Relaxed surfaces of AlCoMn2C (P4/mmm)

Miller indices refer to the conventional cell with roughly a = 3.9 Å, c = 3.8 Å. A slab's termination, or an adsorbate's site, needn't be the most stable one. Unless it was free, the lattice is the bulk crystal's, which may come from another functional.

A (100) slab (3 Al, 3 C, 3 Co and 6 Mn atoms, net moment 21.9 μB), relaxed in r2SCAN with the first 5 atoms held:
15
Lattice="3.9352 0 0 0 3.7702 0 0 0 24.118" pbc="T T F"
Al 0 0 11.075
Mn 1.968 1.885 11.075
Co 1.968 0 13.043
Mn 0 1.885 13.043
C 1.968 1.885 13.043
Mn 1.968 1.885 7.114
Al 0 0 7.259
Mn 0 1.885 9.14
C 1.968 1.885 9.063
Co 1.968 0 9.304
Mn 1.968 1.885 15.024
Al 0 0 15.053
Co 1.968 0 16.672
Mn 0 1.885 17.079
C 1.968 1.885 17.083

A (001) slab (3 Al, 3 C, 3 Co and 6 Mn atoms, net moment 21.4 μB), relaxed in r2SCAN with the first 5 atoms held:
15
Lattice="3.9352 0 0 0 3.9352 0 0 0 23.7055" pbc="T T F"
Al 0 0 10.91
Co 1.968 1.968 10.91
Mn 1.968 0 12.795
Mn 0 1.968 12.795
C 1.968 1.968 12.795
Al 0 0 7.147
Co 1.968 1.968 7.246
Mn 1.968 0 9.033
Mn 0 1.968 9.033
C 1.968 1.968 9.036
Al 0 0 14.63
Co 1.968 1.968 14.687
Mn 1.968 0 16.366
Mn 0 1.968 16.366
C 1.968 1.968 16.714

A (110) slab (4 Al, 4 C, 4 Co and 8 Mn atoms, net moment 29.4 μB), relaxed in r2SCAN with the first 10 atoms held:
20
Lattice="3.7702 0 0 0 5.5652 0 0 0 24.0191" pbc="T T F"
Co 0 0 9.923
C 1.885 0 9.923
Al 0 2.783 9.923
Mn 1.885 1.391 11.314
Mn 1.885 4.174 11.314
Al 0 0 12.705
Co 0 2.783 12.705
C 1.885 2.783 12.705
Mn 1.885 1.391 14.097
Mn 1.885 4.174 14.097
C 1.885 2.783 7.142
Co 0 2.783 7.327
Al 0 0 7.385
Mn 1.885 1.384 8.5
Mn 1.885 4.181 8.5
Co 0 0 15.302
Al 0 2.783 15.493
C 1.885 0 15.553
Mn 1.885 1.436 16.864
Mn 1.885 4.129 16.864

A (111) slab (10 Al, 10 C, 10 Co and 20 Mn atoms, net moment 73.6 μB), relaxed in r2SCAN:
50
Lattice="5.4498 0 0 -0.2333 9.5702 0 0 0 25.4743" pbc="T T F"
C 5.182 9.564 7.358
Mn 5.091 7.867 8.147
Mn 3.999 0.771 8.221
Mn 2.486 3.179 8.169
Al 5.108 3.224 8.213
Mn 1.131 5.471 8.199
Al 2.346 7.826 8.347
Co 1.284 0.364 8.472
Co 3.682 5.484 8.485
C 2.497 1.536 9.249
C 5.133 6.262 9.315
Mn 1.081 2.253 10.442
Co 3.783 2.218 10.524
Al 2.401 4.656 10.468
Mn 5.136 4.679 10.547
Co 0.908 7.05 10.544
Al 5.053 9.401 10.498
Mn 3.736 7.057 10.557
Mn 2.38 9.49 10.561
C 5.105 3.023 11.599
C 2.264 7.801 11.619
Al 2.375 1.41 12.737
Mn 5.1 1.41 12.737
Co 0.938 3.792 12.747
Mn 3.661 3.8 12.721
Mn 2.258 6.195 12.737
Al 4.983 6.195 12.737
Co 3.579 8.599 12.728
Mn 0.856 8.591 12.753
C 2.253 4.59 13.855
C 4.861 9.368 13.876
Mn 2.137 2.901 14.914
Mn 0.781 5.334 14.917
Co 3.608 5.341 14.931
Mn 4.83 7.712 14.928
Co 0.967 0.603 14.95
Mn 3.669 0.567 15.032
Al 4.914 2.99 14.976
Al 2.116 7.735 15.007
C 2.253 1.284 16.225
C 4.834 6.128 16.159
Co 3.466 2.457 17.002
Co 0.835 6.907 16.989
Al 2.171 4.565 17.128
Mn 0.751 2.05 17.253
Mn 4.876 4.524 17.328
Mn 3.386 6.92 17.276
Mn 2.031 9.212 17.306
Al 4.859 9.167 17.262
C 4.785 2.827 18.116
